Relaxed point defects in Ti7TaN8 (Fm-3m)

Each is one defect in a periodic cell, named by the atoms that it adds and removes. Nearby atoms may have rearranged, and its site needn't be the most stable one. Unless it was free, the lattice is the bulk crystal's, which may come from another functional.

One N vacancy (N47Ta6Ti42), relaxed in PBEsol:
95
Lattice="8.4577 -4.2288 4.2288 8.4577 4.2288 -4.2288 -4.2288 4.2288 8.4577" pbc="T T T"
Ti 4.233 2.111 -2.111
N 6.343 2.114 -2.114
Ti 8.452 2.118 -2.118
N 10.57 2.12 -2.12
Ti 6.361 4.223 -2.114
N 8.475 4.23 -2.149
Ta 4.235 0.002 -0.002
N 6.359 -0.003 0.003
Ti 8.482 0.002 -0.002
N 10.555 0 0
Ta 12.677 -0.002 0.002
N 14.805 0.003 -0.003
Ti 16.83 -0.003 0.003
N 4.218 2.133 0.002
Ti 6.319 2.1 -0.006
N 8.447 2.097 0.001
Ti 10.569 2.114 -0.007
N 12.694 2.134 -0.005
Ti 4.223 4.22 0.005
N 6.327 4.224 0
Ta 8.466 4.231 -0.015
Ti 4.231 -2.11 2.11
N 6.342 -2.114 2.114
Ti 8.452 -2.12 2.12
N 10.571 -2.121 2.121
N 4.217 -0.005 2.131
Ti 6.317 0.008 2.11
N 8.447 -0.006 2.097
Ti 10.571 -0.01 2.112
N 12.693 0.002 2.136
N 2.114 2.11 2.11
Ti 4.232 2.101 2.111
N 6.342 2.119 2.113
Ti 8.454 2.111 2.12
N 10.573 2.109 2.11
Ti 12.691 2.121 2.113
Ti 2.117 4.223 2.11
N 4.229 4.229 2.096
Ti 6.339 4.233 2.119
N 8.456 4.231 2.126
Ti 10.571 4.225 2.111
N 6.343 6.347 2.119
Ti 2.124 0.002 2.182
N 8.477 -2.152 4.224
Ti 6.365 -2.105 4.237
Ti 10.578 -2.049 4.228
N 2.143 -0.003 4.237
Ti 4.226 0.002 4.218
N 6.324 0.006 4.231
Ta 8.462 -0.014 4.232
N 10.595 0.007 4.224
Ti -2.112 2.119 4.235
N 0 2.133 4.228
Ti 2.111 2.11 4.225
N 4.227 2.103 4.227
Ti 6.342 2.118 4.233
N 8.46 2.13 4.228
Ti 10.579 2.11 4.224
N 12.69 2.09 4.233
Ti -0.006 4.224 4.238
N 2.099 4.229 4.233
Ta 4.237 4.243 4.227
N 6.372 4.22 4.232
Ti 8.455 4.239 4.227
N 10.553 4.226 4.222
Ti 2.132 6.342 4.235
Ti 6.353 6.276 4.227
N 4.246 6.378 4.228
N 6.345 -2.115 6.35
Ti 8.453 -2.12 6.328
N 4.231 0.001 6.328
Ti 6.35 0.005 6.348
N 2.113 2.116 6.338
Ti 4.225 2.109 6.347
N 6.344 2.119 6.349
Ti 8.462 2.116 6.337
N 10.574 2.108 6.344
Ti 12.682 2.129 6.349
N -0.011 4.227 6.324
Ti 6.34 4.235 6.344
N 8.465 4.234 6.324
Ti 10.594 4.221 6.334
N 8.461 -0.004 6.367
Ti 0.004 2.118 6.356
Ti 2.09 4.235 6.357
N 4.218 4.228 6.36
Ta 4.233 -0.003 8.472
N 6.367 0.005 8.451
N -0.011 2.097 8.463
Ti 2.088 2.119 8.45
N 4.218 2.132 8.464
Ti 6.342 2.116 8.467
N 8.464 2.093 8.456
Ti 6.349 0 10.507
N 4.248 0.005 10.61
